Relaxed structures from a DFT study of Ti on Si's site at the Si core of the basal 90° Shockley partial in SiC (P63mc)

They can include metastable forms and reference structures, such as a clean host or a free molecule. Learned potentials proposed many of the starting structures, and made any amorphous part.

The defect in the dipole's cell (C448Si447Ti, charge +1, net moment 1 μB), relaxed in r2SCAN:
896
Lattice="19.5304 -20.1947 -1.4829 17.7455 20.1947 1.5496 0 0 12.3107" pbc="T T T"
C 7.012 -2.978 -0.084
Si 5.334 -2.253 -0.104
C 19.101 -17.97 -0.033
Si 20.902 -17.345 -0.035
C 20.983 -15.451 -0.011
C 15.688 -15.425 -0.013
Si 17.463 -14.801 -0.008
Si 22.776 -14.826 -0.004
C 17.498 -12.908 0.013
C 22.814 -12.92 0.022
Si 15.736 -12.275 0.015
Si 21.041 -12.286 0.021
Si 26.389 -12.315 0.045
C 10.428 -10.416 0.025
C 15.735 -10.397 0.034
C 21.051 -10.39 0.04
Si 13.962 -9.778 0.034
Si 19.271 -9.76 0.041
Si 24.619 -9.748 0.048
C 8.648 -7.951 0.006
Si 10.419 -7.355 0.038
C 31.822 -5.323 0.029
Si 6.935 -4.851 -0.033
Si 28.184 -4.585 0.029
C 33.752 -2.814 -0.003
C 28.174 -2.607 -0.013
Si 31.991 -2.156 -0.016
C 26.399 -10.395 0.05
C 13.94 -7.901 0.052
C 19.248 -7.864 0.061
C 24.615 -7.829 0.063
C 29.978 -7.831 0.052
Si 15.694 -7.258 0.061
Si 21.019 -7.231 0.066
Si 26.4 -7.181 0.064
C 10.411 -5.507 0.062
C 15.642 -5.375 0.086
C 20.963 -5.339 0.087
C 26.385 -5.257 0.078
Si 12.137 -4.818 0.085
Si 17.389 -4.727 0.091
Si 22.729 -4.691 0.094
C 12.082 -2.934 0.133
C 17.274 -2.834 0.115
C 22.595 -2.796 0.132
Si 15.477 -2.218 0.125
Si 20.775 -2.186 0.123
Si 26.215 -2.073 0.14
C 20.566 -0.302 0.139
Si 18.761 0.325 0.13
Si 10.319 -2.407 0.156
C 15.254 -0.333 0.152
Si 13.425 0.279 0.198
Si 24.032 0.376 0.189
C 25.829 -0.215 0.298
C 9.896 -0.573 0.452
C 8.309 -0.558 1.101
C 29.619 -0.202 1.305
C 4.439 -2.875 1.447
Si 7.89 -2.39 1.442
C 2.931 -0.317 1.411
Si 4.76 0.293 1.365
Si 31.41 0.386 1.425
C 4.938 2.184 1.429
Si 6.778 2.768 1.438
Si 18.245 -17.332 1.508
C 23.656 -15.47 1.531
C 18.326 -15.441 1.528
Si 14.833 -14.775 1.528
Si 20.11 -14.812 1.532
Si 7.767 -7.349 1.538
C 7.78 -5.494 1.521
C 31.003 -2.763 1.528
Si 2.716 -2.213 1.45
Si 34.677 -2.188 1.528
Si 29.212 -2.063 1.494
C 34.873 -0.292 1.497
Si 36.684 0.334 1.504
C 31.585 2.272 1.501
Si 33.362 2.883 1.512
Si 28.165 3.026 1.522
C 6.819 4.677 1.494
C 28.178 4.869 1.542
Si 29.948 5.454 1.539
C 12.208 9.776 1.55
Si 10.432 10.433 1.543
C 15.802 12.309 1.529
C 21.101 12.284 1.533
Si 17.587 12.931 1.527
Si 22.872 12.889 1.535
Si 12.247 12.968 1.528
C 17.648 14.824 1.505
C 22.909 14.764 1.511
Si 14.109 15.481 1.504
Si 19.438 15.452 1.5
C 19.557 17.35 1.469
Si 17.815 17.995 1.471
C 14.855 -12.895 1.55
C 20.15 -12.913 1.555
C 25.488 -12.945 1.576
Si 13.091 -12.27 1.552
Si 18.383 -12.282 1.556
Si 23.712 -12.295 1.566
C 13.087 -10.406 1.569
C 18.387 -10.394 1.576
C 23.725 -10.388 1.583
Si 11.312 -9.805 1.567
Si 16.612 -9.765 1.577
Si 21.942 -9.755 1.583
Si 27.292 -9.75 1.593
C 11.301 -7.945 1.577
C 16.586 -7.875 1.597
C 21.927 -7.849 1.601
C 27.297 -7.82 1.599
Si 13.052 -7.297 1.593
Si 18.35 -7.243 1.603
Si 23.705 -7.21 1.605
Si 29.083 -7.178 1.587
C 13.017 -5.424 1.62
C 18.292 -5.355 1.625
C 23.664 -5.307 1.625
C 29.096 -5.24 1.572
Si 9.542 -4.916 1.602
Si 14.75 -4.752 1.629
Si 20.048 -4.714 1.631
Si 30.929 -4.667 1.56
Si 25.444 -4.649 1.627
C 10.509 2.085 1.648
C 21.246 2.231 1.646
C 26.428 2.395 1.634
Si 12.302 2.769 1.647
Si 17.697 2.839 1.64
Si 22.98 2.883 1.642
C 12.236 4.672 1.604
C 17.613 4.727 1.611
C 22.919 4.764 1.611
Si 8.626 5.286 1.56
Si 14.019 5.331 1.603
Si 19.376 5.367 1.607
Si 24.66 5.437 1.596
C 8.636 7.219 1.554
C 13.992 7.239 1.578
C 19.339 7.259 1.583
C 24.642 7.303 1.579
C 29.953 7.32 1.56
Si 12.204 7.862 1.569
Si 17.558 7.88 1.578
Si 22.867 7.898 1.58
Si 28.18 7.924 1.564
C 17.551 9.771 1.557
C 22.857 9.768 1.563
Si 15.777 10.406 1.55
Si 21.089 10.399 1.556
Si 26.397 10.382 1.566
C 9.557 -3.087 1.667
C 14.649 -2.859 1.661
C 19.924 -2.82 1.659
C 25.348 -2.745 1.674
Si 12.865 -2.26 1.681
Si 18.117 -2.201 1.657
Si 23.476 -2.159 1.667
C 17.916 -0.316 1.671
C 23.212 -0.278 1.716
Si 16.102 0.309 1.683
Si 21.407 0.341 1.68
C 15.936 2.202 1.651
C 12.576 -0.377 1.764
Si 10.704 0.186 1.892
Si 26.61 0.553 1.857
Si 7.492 0.207 2.747
Si 28.819 0.553 2.784
C 5.62 -0.359 2.875
C 19.101 -17.97 3.043
Si 20.902 -17.345 3.042
Si 6.935 -4.851 3.045
C 7.012 -2.979 2.994
Si 5.335 -2.253 2.974
C 32.209 -0.265 2.991
Si 2.075 0.322 2.959
Si 34.03 0.352 3.03
C 7.685 2.105 2.967
C 2.24 2.213 2.982
C 29.007 2.39 3.041
Si 4.056 2.827 2.976
Si 30.767 2.947 3.041
Si 5.93 5.332 3.034
C 14.981 14.839 3.046
C 20.292 14.808 3.044
Si 22.072 15.423 3.041
Si 16.784 15.464 3.041
C 16.9 17.363 3.016
C 20.982 -15.451 3.067
C 15.686 -15.425 3.065
Si 17.463 -14.8 3.07
Si 22.776 -14.826 3.073
C 17.498 -12.908 3.091
C 22.814 -12.921 3.1
Si 15.736 -12.275 3.093
Si 21.041 -12.286 3.098
Si 26.389 -12.316 3.122
C 10.428 -10.416 3.103
C 15.735 -10.397 3.112
C 21.051 -10.39 3.117
C 26.399 -10.397 3.128
Si 13.962 -9.778 3.112
Si 19.272 -9.76 3.119
Si 24.619 -9.749 3.126
C 8.648 -7.951 3.083
C 13.94 -7.901 3.13
C 19.249 -7.863 3.138
C 24.615 -7.83 3.141
C 29.976 -7.828 3.126
Si 10.419 -7.355 3.116
Si 15.694 -7.259 3.139
Si 21.021 -7.231 3.143
Si 26.399 -7.183 3.141
C 10.411 -5.507 3.14
C 31.816 -5.319 3.103
Si 28.18 -4.589 3.108
C 33.735 -2.81 3.07
C 28.168 -2.61 3.073
Si 31.965 -2.158 3.055
C 34.2 2.239 3.052
Si 9.544 2.692 3.139
C 9.527 4.626 3.118
C 14.934 4.71 3.149
C 25.546 4.833 3.137
C 30.81 4.815 3.073
Si 11.319 5.295 3.133
Si 16.707 5.354 3.145
Si 22.027 5.386 3.145
Si 27.301 5.468 3.092
C 11.31 7.219 3.11
C 16.671 7.252 3.12
C 21.995 7.269 3.122
C 27.295 7.325 3.102
Si 9.53 7.863 3.094
Si 14.884 7.871 3.114
Si 20.218 7.886 3.119
Si 25.519 7.915 3.114
C 9.537 9.786 3.082
C 14.884 9.771 3.093
C 20.208 9.768 3.098
C 25.511 9.773 3.107
Si 13.107 10.413 3.086
Si 18.439 10.404 3.092
Si 23.738 10.388 3.099
C 13.13 12.326 3.069
C 18.46 12.299 3.069
C 23.74 12.26 3.079
Si 14.924 12.942 3.065
Si 20.236 12.919 3.068
C 15.642 -5.376 3.163
C 20.967 -5.338 3.165
C 26.384 -5.259 3.154
Si 12.137 -4.818 3.163
Si 17.388 -4.728 3.169
Si 22.735 -4.693 3.171
C 12.082 -2.934 3.21
C 17.27 -2.835 3.193
C 22.618 -2.797 3.203
Si 10.319 -2.407 3.234
Si 15.476 -2.219 3.203
Si 20.785 -2.188 3.197
Si 26.229 -2.089 3.201
C 15.252 -0.334 3.23
C 20.576 -0.303 3.217
Si 18.764 0.324 3.207
C 13.243 2.171 3.199
C 18.604 2.216 3.183
C 23.866 2.264 3.188
Si 15.016 2.818 3.184
Si 20.353 2.854 3.179
Si 25.565 2.979 3.164
C 20.274 4.739 3.151
Si 13.424 0.279 3.276
Si 24.03 0.377 3.26
C 25.841 -0.222 3.358
C 9.896 -0.573 3.53
C 8.309 -0.558 4.178
C 29.534 -0.198 4.397
Si 4.76 0.293 4.442
C 4.439 -2.875 4.525
Si 7.89 -2.39 4.519
Si 2.717 -2.213 4.527
C 2.932 -0.318 4.489
Si 31.404 0.402 4.516
C 4.938 2.184 4.507
Si 6.778 2.768 4.515
C 19.558 17.35 4.546
Si 17.817 17.995 4.547
C 18.007 19.892 4.522
Si 18.247 -17.331 4.585
C 23.656 -15.47 4.608
C 18.327 -15.441 4.605
Si 14.834 -14.775 4.608
Si 20.111 -14.811 4.609
C 14.855 -12.895 4.628
C 20.15 -12.913 4.632
Si 13.091 -12.271 4.63
Si 18.383 -12.282 4.634
Si 23.712 -12.295 4.644
C 13.087 -10.407 4.646
Si 11.312 -9.805 4.644
Si 7.767 -7.349 4.616
C 7.78 -5.494 4.599
C 29.096 -5.243 4.649
Si 30.928 -4.666 4.637
C 30.995 -2.756 4.605
Si 34.678 -2.188 4.6
Si 29.195 -2.08 4.581
C 34.876 -0.292 4.568
Si 36.685 0.334 4.578
C 31.576 2.279 4.581
Si 33.362 2.886 4.592
Si 28.173 3.019 4.599
C 6.819 4.677 4.571
C 28.178 4.861 4.622
Si 8.626 5.286 4.638
Si 29.948 5.452 4.617
C 8.636 7.218 4.632
C 29.953 7.318 4.638
Si 12.204 7.862 4.647
Si 28.18 7.924 4.642
C 12.208 9.776 4.627
C 17.552 9.771 4.634
C 22.857 9.767 4.64
Si 10.431 10.434 4.619
Si 15.778 10.406 4.628
Si 21.089 10.398 4.633
Si 26.397 10.382 4.644
C 15.803 12.308 4.607
C 21.101 12.284 4.611
Si 17.588 12.931 4.604
Si 22.872 12.888 4.613
Si 12.245 12.97 4.604
C 17.649 14.824 4.582
C 22.91 14.764 4.588
Si 14.104 15.482 4.579
Si 19.439 15.452 4.578
C 25.488 -12.945 4.654
C 18.387 -10.394 4.653
C 23.725 -10.389 4.66
Si 16.612 -9.765 4.654
Si 21.942 -9.755 4.661
Si 27.292 -9.751 4.67
C 11.301 -7.945 4.655
C 16.586 -7.876 4.674
C 21.928 -7.849 4.679
C 27.298 -7.821 4.676
Si 13.052 -7.297 4.671
Si 18.35 -7.243 4.68
Si 23.706 -7.211 4.684
Si 29.083 -7.18 4.664
C 13.017 -5.425 4.698
C 18.292 -5.355 4.703
C 23.666 -5.308 4.704
Si 9.542 -4.916 4.68
Si 14.749 -4.752 4.707
Si 20.049 -4.714 4.708
Si 25.447 -4.652 4.704
C 9.557 -3.087 4.744
C 14.648 -2.86 4.739
C 19.926 -2.821 4.73
C 25.36 -2.746 4.735
Si 18.117 -2.202 4.732
Si 23.484 -2.161 4.745
C 17.917 -0.316 4.747
C 10.509 2.085 4.726
C 15.936 2.202 4.727
C 21.25 2.231 4.723
C 26.436 2.385 4.711
Si 12.302 2.769 4.725
Si 17.697 2.839 4.717
Si 22.983 2.884 4.72
C 12.236 4.672 4.681
C 17.613 4.727 4.688
C 22.921 4.763 4.688
Si 14.019 5.331 4.681
Si 19.376 5.367 4.684
Si 24.661 5.434 4.675
C 13.992 7.239 4.656
C 19.339 7.259 4.661
C 24.643 7.301 4.657
Si 17.558 7.88 4.656
Si 22.868 7.897 4.657
Si 12.865 -2.26 4.759
C 12.575 -0.377 4.842
C 23.232 -0.277 4.796
Si 16.102 0.309 4.76
Si 21.415 0.342 4.759
Si 26.557 0.558 4.898
Si 10.703 0.186 4.97
Si 7.492 0.207 5.825
C 5.62 -0.359 5.953
Si 2.075 0.322 6.036
Si 28.902 0.56 5.953
C 7.684 2.105 6.045
C 19.102 -17.97 6.12
Si 20.903 -17.345 6.12
C 20.983 -15.45 6.144
C 15.688 -15.425 6.143
Si 17.464 -14.8 6.148
Si 6.935 -4.851 6.123
C 7.012 -2.979 6.071
C 33.748 -2.812 6.141
Si 5.335 -2.253 6.051
Si 31.986 -2.158 6.125
C 32.225 -0.263 6.058
Si 34.039 0.352 6.1
C 2.24 2.213 6.059
C 34.202 2.24 6.127
C 28.999 2.389 6.132
Si 4.056 2.827 6.054
Si 30.773 2.949 6.132
Si 5.93 5.332 6.111
C 13.13 12.325 6.144
C 18.46 12.299 6.147
Si 14.924 12.942 6.141
Si 20.236 12.919 6.145
C 14.981 14.84 6.12
C 20.292 14.808 6.122
Si 22.072 15.423 6.118
Si 16.784 15.464 6.116
C 16.9 17.363 6.09
Si 22.777 -14.826 6.151
C 17.498 -12.908 6.169
C 22.814 -12.92 6.177
Si 15.736 -12.275 6.171
Si 21.041 -12.286 6.176
Si 26.389 -12.315 6.201
C 10.428 -10.416 6.18
C 15.735 -10.397 6.189
C 21.051 -10.391 6.195
C 26.399 -10.396 6.207
Si 13.962 -9.778 6.189
Si 19.271 -9.76 6.196
Si 24.619 -9.749 6.204
C 8.648 -7.951 6.161
C 13.94 -7.901 6.207
C 19.249 -7.863 6.216
C 24.616 -7.831 6.219
C 29.978 -7.832 6.202
Si 10.419 -7.355 6.194
Si 15.694 -7.259 6.216
Si 21.02 -7.232 6.221
Si 26.401 -7.185 6.219
C 10.411 -5.507 6.217
C 15.642 -5.375 6.241
C 20.965 -5.339 6.242
C 26.387 -5.262 6.231
C 31.821 -5.322 6.175
Si 12.137 -4.818 6.24
Si 17.388 -4.728 6.246
Si 22.732 -4.693 6.248
Si 28.188 -4.597 6.191
C 28.186 -2.622 6.163
Si 9.544 2.692 6.217
C 9.527 4.626 6.196
C 14.934 4.71 6.226
C 20.274 4.739 6.227
C 25.548 4.829 6.214
C 30.807 4.815 6.154
Si 11.319 5.295 6.21
Si 16.707 5.354 6.222
Si 22.026 5.387 6.222
Si 27.302 5.468 6.172
C 11.31 7.219 6.188
C 16.671 7.252 6.198
C 21.995 7.27 6.199
C 27.295 7.325 6.179
Si 9.53 7.863 6.171
Si 14.884 7.871 6.192
Si 20.218 7.886 6.196
Si 25.519 7.915 6.191
C 9.537 9.786 6.159
C 14.884 9.771 6.17
C 20.208 9.768 6.176
C 25.511 9.773 6.184
Si 13.107 10.413 6.163
Si 18.439 10.404 6.169
Si 23.738 10.388 6.176
C 23.74 12.26 6.157
C 12.082 -2.934 6.288
C 17.273 -2.835 6.27
C 22.604 -2.796 6.272
Si 10.319 -2.407 6.312
Si 15.477 -2.219 6.28
Si 20.78 -2.188 6.27
Si 26.248 -2.098 6.271
C 15.252 -0.334 6.308
C 20.574 -0.303 6.29
Si 18.764 0.325 6.282
Si 24.05 0.387 6.341
C 13.244 2.17 6.277
C 18.603 2.216 6.259
C 23.871 2.266 6.267
Si 15.017 2.818 6.261
Si 20.352 2.855 6.255
Si 25.572 2.974 6.262
C 25.919 -0.219 6.445
Si 13.424 0.279 6.354
C 9.896 -0.573 6.608
C 8.309 -0.558 7.256
C 29.627 -0.207 7.485
Si 4.76 0.293 7.52
C 4.438 -2.875 7.602
Si 7.89 -2.39 7.597
Si 2.716 -2.213 7.605
C 2.931 -0.317 7.566
C 34.879 -0.292 7.643
Si 31.431 0.39 7.598
C 4.938 2.184 7.584
Si 6.778 2.768 7.593
C 6.819 4.677 7.649
C 19.557 17.35 7.623
Si 17.816 17.995 7.624
C 18.006 19.892 7.598
Si 18.248 -17.331 7.663
C 23.656 -15.47 7.686
C 18.328 -15.441 7.683
Si 14.834 -14.775 7.686
Si 20.111 -14.811 7.687
C 14.856 -12.895 7.706
C 20.15 -12.913 7.71
C 25.488 -12.945 7.732
Si 13.092 -12.27 7.708
Si 18.383 -12.282 7.711
Si 23.712 -12.295 7.722
C 13.087 -10.406 7.724
C 18.387 -10.394 7.731
C 23.725 -10.387 7.739
Si 11.312 -9.805 7.722
Si 16.612 -9.764 7.732
Si 21.941 -9.756 7.738
Si 27.292 -9.749 7.749
C 11.301 -7.945 7.733
Si 7.767 -7.349 7.694
Si 13.052 -7.297 7.748
Si 29.089 -7.184 7.74
C 7.78 -5.494 7.677
C 29.111 -5.256 7.721
Si 30.943 -4.671 7.712
C 25.295 -2.769 7.744
C 31.046 -2.769 7.668
Si 34.679 -2.188 7.678
Si 29.269 -2.089 7.653
Si 36.687 0.334 7.655
C 31.586 2.275 7.66
Si 33.365 2.885 7.671
Si 28.163 3.024 7.701
C 28.178 4.866 7.701
Si 8.626 5.286 7.716
Si 29.948 5.453 7.7
C 8.636 7.219 7.71
C 13.992 7.238 7.734
C 19.339 7.259 7.738
C 24.643 7.301 7.733
C 29.953 7.319 7.717
Si 12.204 7.862 7.724
Si 17.558 7.88 7.733
Si 22.868 7.897 7.734
Si 28.179 7.924 7.72
C 12.208 9.775 7.704
C 17.551 9.771 7.712
C 22.857 9.767 7.718
Si 10.432 10.432 7.696
Si 15.777 10.406 7.705
Si 21.089 10.398 7.711
Si 26.397 10.382 7.722
C 15.802 12.309 7.684
C 21.101 12.284 7.689
Si 17.587 12.931 7.681
Si 22.872 12.888 7.69
Si 12.247 12.968 7.679
C 17.648 14.824 7.659
C 22.909 14.764 7.666
Si 14.108 15.482 7.654
Si 19.439 15.452 7.655
C 16.586 -7.875 7.752
C 21.926 -7.851 7.757
C 27.299 -7.816 7.756
Si 18.35 -7.243 7.758
Si 23.704 -7.213 7.761
C 13.018 -5.424 7.775
C 18.292 -5.355 7.78
C 23.659 -5.314 7.782
Si 9.542 -4.916 7.758
Si 14.75 -4.752 7.785
Si 20.049 -4.714 7.785
Si 25.436 -4.655 7.77
C 9.557 -3.087 7.822
C 14.649 -2.86 7.817
C 19.928 -2.82 7.808
Si 12.865 -2.26 7.837
Si 18.119 -2.201 7.81
Si 23.468 -2.157 7.814
C 17.918 -0.316 7.823
Si 16.102 0.309 7.837
Si 21.413 0.344 7.827
C 10.509 2.085 7.803
C 15.936 2.202 7.805
C 21.246 2.233 7.798
C 26.432 2.387 7.803
Si 12.302 2.769 7.803
Si 17.697 2.839 7.794
Si 22.978 2.888 7.801
C 12.236 4.672 7.759
C 17.613 4.727 7.766
C 22.919 4.766 7.763
Si 14.019 5.331 7.758
Si 19.376 5.367 7.762
Si 24.661 5.434 7.753
C 12.575 -0.377 7.919
C 23.23 -0.274 7.863
Si 10.703 0.186 8.047
Si 26.621 0.543 8.069
Si 7.492 0.207 8.903
C 5.619 -0.359 9.03
Si 28.842 0.54 8.994
C 7.011 -2.979 9.149
Si 5.334 -2.253 9.129
C 32.246 -0.267 9.141
Si 2.075 0.322 9.114
C 7.684 2.106 9.123
C 2.24 2.214 9.137
Si 4.056 2.827 9.131
C 19.104 -17.969 9.199
Si 20.903 -17.344 9.198
C 20.983 -15.45 9.222
C 15.689 -15.425 9.22
Si 17.464 -14.8 9.225
Si 22.777 -14.826 9.229
C 17.498 -12.908 9.246
Si 15.736 -12.275 9.248
C 8.648 -7.951 9.239
Si 6.935 -4.851 9.2
C 33.752 -2.814 9.225
C 28.357 -2.665 9.215
Si 31.991 -2.16 9.211
Si 34.046 0.349 9.181
C 34.207 2.239 9.206
C 29.01 2.388 9.208
Si 30.771 2.945 9.21
C 30.811 4.815 9.231
Si 5.93 5.332 9.189
Si 9.531 7.863 9.249
C 9.538 9.788 9.237
C 14.884 9.771 9.248
Si 13.107 10.413 9.241
Si 18.438 10.404 9.247
C 13.13 12.326 9.222
C 18.459 12.3 9.224
C 23.739 12.26 9.234
Si 14.924 12.942 9.219
Si 20.236 12.919 9.223
C 14.981 14.84 9.198
C 20.291 14.808 9.199
Si 22.072 15.423 9.196
Si 16.784 15.464 9.194
C 16.901 17.363 9.168
C 22.814 -12.92 9.255
Si 21.041 -12.286 9.254
Si 26.389 -12.315 9.278
C 10.428 -10.415 9.258
C 15.735 -10.397 9.267
C 21.051 -10.391 9.273
C 26.4 -10.396 9.284
Si 13.962 -9.778 9.267
Si 19.271 -9.76 9.274
Si 24.621 -9.746 9.282
C 13.94 -7.9 9.285
C 19.248 -7.863 9.294
C 24.619 -7.824 9.297
C 29.978 -7.83 9.283
Si 10.419 -7.356 9.271
Si 15.694 -7.258 9.294
Si 21.019 -7.231 9.299
Si 26.405 -7.171 9.298
C 10.412 -5.507 9.295
C 15.642 -5.375 9.319
C 20.964 -5.338 9.32
C 31.822 -5.321 9.258
C 26.395 -5.224 9.311
Si 12.137 -4.818 9.318
Si 17.388 -4.727 9.324
Si 22.731 -4.693 9.326
Si 28.232 -4.589 9.264
C 17.273 -2.835 9.347
Si 20.782 -2.187 9.349
C 18.602 2.216 9.337
C 23.85 2.277 9.346
Si 9.544 2.692 9.294
Si 15.017 2.818 9.339
Si 20.351 2.855 9.334
Si 25.56 2.974 9.338
C 9.527 4.626 9.273
C 14.935 4.71 9.304
C 20.274 4.739 9.305
C 25.543 4.833 9.293
Si 11.319 5.295 9.288
Si 16.707 5.354 9.3
Si 22.026 5.387 9.3
Si 27.297 5.47 9.251
C 11.31 7.219 9.265
C 16.671 7.252 9.275
C 21.995 7.27 9.277
C 27.294 7.327 9.257
Si 14.884 7.871 9.269
Si 20.218 7.886 9.274
Si 25.519 7.916 9.269
C 20.208 9.768 9.253
C 25.511 9.774 9.261
Si 23.737 10.388 9.254
C 12.083 -2.934 9.366
C 22.611 -2.796 9.354
Si 10.319 -2.407 9.389
Si 15.477 -2.219 9.358
Ti 26.3 -2.126 9.37
C 15.253 -0.334 9.385
C 20.577 -0.301 9.365
Si 13.425 0.279 9.431
Si 18.765 0.325 9.359
Si 24.013 0.394 9.431
C 13.244 2.171 9.354
C 25.78 -0.163 9.547
C 9.896 -0.573 9.685
C 8.309 -0.558 10.334
C 29.638 -0.204 10.549
C 2.93 -0.317 10.645
Si 4.759 0.293 10.598
Si 18.247 -17.332 10.741
C 4.438 -2.875 10.68
Si 7.89 -2.39 10.675
Si 2.715 -2.213 10.683
Si 29.267 -2.072 10.73
C 34.883 -0.292 10.725
Si 36.687 0.334 10.734
Si 31.424 0.384 10.667
C 4.937 2.184 10.662
C 31.59 2.272 10.736
Si 6.778 2.768 10.671
Si 33.365 2.883 10.748
C 6.819 4.677 10.727
C 17.647 14.824 10.737
C 22.909 14.764 10.744
Si 14.109 15.481 10.735
Si 19.438 15.452 10.733
C 19.557 17.35 10.701
Si 17.816 17.995 10.702
C 18.006 19.892 10.676
C 23.656 -15.47 10.764
C 18.328 -15.441 10.761
Si 14.834 -14.776 10.762
Si 20.111 -14.811 10.765
C 14.856 -12.895 10.783
C 20.15 -12.913 10.788
C 25.488 -12.945 10.809
Si 13.092 -12.27 10.785
Si 18.383 -12.282 10.789
Si 23.712 -12.294 10.799
C 13.087 -10.406 10.802
C 18.387 -10.394 10.809
C 23.725 -10.387 10.815
Si 11.312 -9.805 10.8
Si 16.612 -9.764 10.81
Si 21.941 -9.755 10.816
Si 27.292 -9.748 10.825
C 11.301 -7.945 10.81
C 16.586 -7.875 10.83
C 21.926 -7.851 10.834
C 27.299 -7.815 10.832
Si 7.767 -7.349 10.771
Si 13.053 -7.297 10.826
Si 18.349 -7.243 10.836
Si 23.704 -7.212 10.839
Si 29.088 -7.18 10.823
C 7.78 -5.494 10.754
C 29.109 -5.25 10.813
Si 9.542 -4.916 10.835
Si 30.942 -4.668 10.799
C 31.043 -2.767 10.776
Si 34.681 -2.188 10.76
Si 28.165 3.025 10.766
C 12.236 4.672 10.837
C 17.613 4.727 10.844
C 22.917 4.768 10.845
C 28.178 4.869 10.777
Si 8.626 5.286 10.794
Si 14.019 5.331 10.836
Si 19.376 5.367 10.84
Si 24.658 5.437 10.83
Si 29.948 5.454 10.775
C 8.636 7.219 10.787
C 13.992 7.239 10.811
C 19.339 7.259 10.816
C 24.642 7.304 10.811
C 29.953 7.32 10.794
Si 12.204 7.862 10.802
Si 17.558 7.88 10.811
Si 22.867 7.898 10.813
Si 28.179 7.924 10.797
C 12.208 9.776 10.782
C 17.551 9.771 10.789
C 22.856 9.768 10.796
Si 10.432 10.434 10.776
Si 15.777 10.406 10.783
Si 21.088 10.399 10.789
Si 26.397 10.382 10.799
C 15.802 12.309 10.762
C 21.1 12.284 10.766
Si 17.587 12.931 10.759
Si 22.872 12.889 10.768
Si 12.247 12.969 10.76
C 13.018 -5.424 10.853
C 18.292 -5.355 10.858
C 23.658 -5.312 10.857
Si 14.75 -4.752 10.862
Si 20.048 -4.713 10.864
Si 25.432 -4.648 10.873
C 9.557 -3.087 10.9
C 14.649 -2.859 10.894
C 19.928 -2.819 10.887
Si 12.865 -2.26 10.914
Si 18.119 -2.201 10.887
Si 23.454 -2.153 10.909
C 17.919 -0.315 10.901
Si 16.103 0.31 10.914
Si 21.403 0.343 10.916
C 10.509 2.085 10.881
C 15.936 2.202 10.883
C 21.241 2.233 10.879
C 26.43 2.399 10.877
Si 12.302 2.769 10.88
Si 17.697 2.839 10.873
Si 22.974 2.888 10.879
C 25.273 -2.763 10.977
C 12.576 -0.377 10.997
C 23.199 -0.274 10.954
Si 10.704 0.186 11.125
Si 26.611 0.553 11.118
Si 7.492 0.207 11.98
Si 28.834 0.542 12.038
C 5.619 -0.359 12.108
C 32.244 -0.266 12.22
Si 2.074 0.322 12.193
C 7.684 2.106 12.2
C 2.24 2.214 12.215
Si 4.056 2.827 12.209
C 16.903 17.362 12.248
Si 34.041 0.35 12.259
C 34.207 2.239 12.284
C 29.008 2.389 12.278
Si 30.768 2.943 12.28
C 30.811 4.814 12.307
Si 5.93 5.332 12.267
Si 27.298 5.471 12.325
C 11.31 7.22 12.343
C 27.294 7.328 12.334
Si 9.53 7.864 12.327
Si 14.885 7.871 12.347
Si 25.519 7.916 12.346
C 9.538 9.788 12.315
C 14.884 9.771 12.325
C 20.208 9.769 12.331
C 25.511 9.774 12.339
Si 13.107 10.413 12.319
Si 18.438 10.404 12.325
Si 23.737 10.388 12.332
C 13.13 12.326 12.302
C 18.459 12.3 12.302
C 23.739 12.26 12.312
Si 14.924 12.942 12.298
Si 20.235 12.919 12.301
C 14.982 14.839 12.278
C 20.291 14.808 12.277
Si 22.072 15.423 12.274
Si 16.784 15.464 12.273
C 13.244 2.171 12.432
C 18.601 2.217 12.417
C 23.862 2.265 12.421
Si 9.544 2.692 12.372
Si 15.017 2.818 12.417
Si 20.349 2.855 12.413
Si 25.562 2.98 12.406
C 9.527 4.626 12.351
C 14.935 4.71 12.381
C 20.273 4.74 12.385
C 25.542 4.837 12.37
Si 11.32 5.296 12.366
Si 16.708 5.354 12.378
Si 22.025 5.388 12.379
C 16.671 7.252 12.353
C 21.995 7.271 12.356
Si 20.218 7.886 12.352
C 18.005 19.892 13.757
